Relaxed structures: Fm-3m HfN(100) on F-43m ScPtSb(100)

4 cells of HfN(100) on 2 of ScPtSb(100), with [01-1] along [001]; the film is strained by −0.7% and −0.7% in the plane and +0.4% along its normal. The learned potential PET-MAD placed the film on the substrate, for up to three pairs of terminations. DFT then relaxed up to 6 Å on each side of the interface, with the rest of the substrate held and the rest of the film rigid, and the same atoms of each slab alone.

The interface (24 Hf, 24 N, 14 Pt, 14 Sb and 14 Sc atoms), relaxed in r2SCAN+rVV10:
90
Lattice="4.482 4.482 0 -4.482 4.482 0 0 0 48" pbc="T T F"
Pt -2.237 4.48 6.547
Sb 2.245 2.415 7.539
Sb 2.243 6.547 7.544
Sc 0.034 4.483 7.727
Sc 4.453 4.484 7.725
Pt 0.003 2.242 9.246
Pt 0.002 6.724 9.246
Sc -2.237 2.239 10.805
Sc 2.244 2.247 10.806
Sb -4.476 4.483 10.828
Sb -0.001 4.483 10.828
Pt -2.241 4.482 12.393
Pt 2.241 4.482 12.393
Sc 0 0 13.977
Sb -2.241 2.241 13.977
Sb 2.241 2.241 13.977
Sc 0 4.482 13.977
Pt 0 2.241 15.562
Pt 0 6.723 15.562
Sb 0 0 17.147
Sc -2.241 2.241 17.147
Sc 2.241 2.241 17.147
Sb 0 4.482 17.147
Pt -2.241 4.482 18.731
Pt 2.241 4.482 18.731
Sc 0 0 20.316
Sb -2.241 2.241 20.316
Sb 2.241 2.241 20.316
Sc 0 4.482 20.316
Pt 0 2.241 21.901
Pt 0 6.723 21.901
Sb -0.002 0.003 23.464
Sc -2.24 2.242 23.499
Sc 2.237 2.242 23.499
Sb -0.002 4.48 23.464
Pt -2.244 4.484 25.043
Pt 2.238 4.483 25.043
Sc -0.003 4.511 26.565
Sc -0.003 8.94 26.566
Sb -2.177 6.725 26.726
Sb 2.168 6.725 26.725
Pt -0.006 2.245 28.087
Hf 2.245 2.246 29.914
Hf 2.221 6.729 29.913
Hf -0.008 4.509 30.037
Hf -0.009 8.948 30.037
N -2.249 4.487 30.102
N 2.232 4.488 30.102
N -0.008 6.729 30.056
N -0.009 2.247 30.197
N 2.238 2.247 32.174
N -0.009 4.492 32.212
N 4.473 4.483 32.212
N 2.226 6.729 32.174
Hf -2.25 4.487 32.342
Hf 2.232 4.488 32.342
Hf -0.009 6.728 32.346
Hf -0.009 2.247 32.354
Hf -0.009 0.011 34.528
Hf -2.247 2.247 34.538
Hf 2.23 2.247 34.538
Hf -0.009 4.482 34.528
N -0.009 2.246 34.62
N -2.25 4.488 34.629
N 2.232 4.488 34.629
N -0.009 6.728 34.63
Hf -0.008 2.247 36.836
N 2.233 2.247 36.836
Hf -2.249 4.488 36.836
N -0.008 4.488 36.836
Hf 2.233 4.488 36.836
N 4.474 4.488 36.836
Hf -0.008 6.729 36.836
N 2.233 6.729 36.836
N -0.007 2.246 39.109
Hf 2.233 2.246 39.092
N -2.248 4.487 39.109
Hf -0.008 4.487 39.092
N 2.234 4.487 39.109
Hf 4.474 4.487 39.092
N -0.007 6.728 39.109
Hf 2.233 6.728 39.092
Hf -0.005 2.247 41.255
Hf -2.246 4.488 41.255
Hf 2.236 4.488 41.255
Hf -0.005 6.729 41.255
N -0.005 0.006 41.464
N -2.246 2.247 41.464
N 2.236 2.247 41.464
N -0.006 4.488 41.464

The strained slab of Fm-3m HfN(100) alone (24 Hf and 24 N atoms), relaxed in r2SCAN+rVV10:
48
Lattice="4.482 4.482 0 -4.482 4.482 0 0 0 25.6" pbc="T T F"
N -0.011 2.25 7.077
N -2.252 4.491 7.077
N 2.23 4.491 7.077
N -0.011 6.732 7.077
Hf 2.23 2.25 7.265
Hf -0.011 4.491 7.265
Hf 4.471 4.491 7.265
Hf 2.23 6.732 7.265
N 2.23 2.25 9.366
N -0.011 4.491 9.366
N 4.471 4.491 9.366
N 2.23 6.732 9.366
Hf -0.011 2.25 9.46
Hf -2.252 4.491 9.46
Hf 2.229 4.491 9.46
Hf -0.011 6.732 9.46
Hf 2.23 2.25 11.62
Hf -0.011 4.491 11.62
Hf 4.471 4.491 11.62
Hf 2.23 6.732 11.62
N -0.011 2.25 11.729
N -2.253 4.491 11.729
N 2.229 4.491 11.729
N -0.011 6.732 11.729
Hf -0.011 2.25 13.927
N 2.23 2.25 13.927
Hf -2.252 4.491 13.927
N -0.011 4.491 13.927
Hf 2.23 4.491 13.927
N 4.471 4.491 13.927
Hf -0.011 6.732 13.927
N 2.23 6.732 13.927
N -0.009 2.25 16.2
Hf 2.231 2.25 16.183
N -2.25 4.491 16.2
Hf -0.01 4.491 16.183
N 2.232 4.491 16.2
Hf 4.472 4.491 16.183
N -0.009 6.732 16.2
Hf 2.231 6.732 16.183
Hf -0.008 2.251 18.346
Hf -2.249 4.492 18.346
Hf 2.233 4.492 18.346
Hf -0.008 6.733 18.346
N -0.008 0.009 18.555
N -2.249 2.251 18.555
N 2.233 2.25 18.555
N -0.008 4.492 18.555
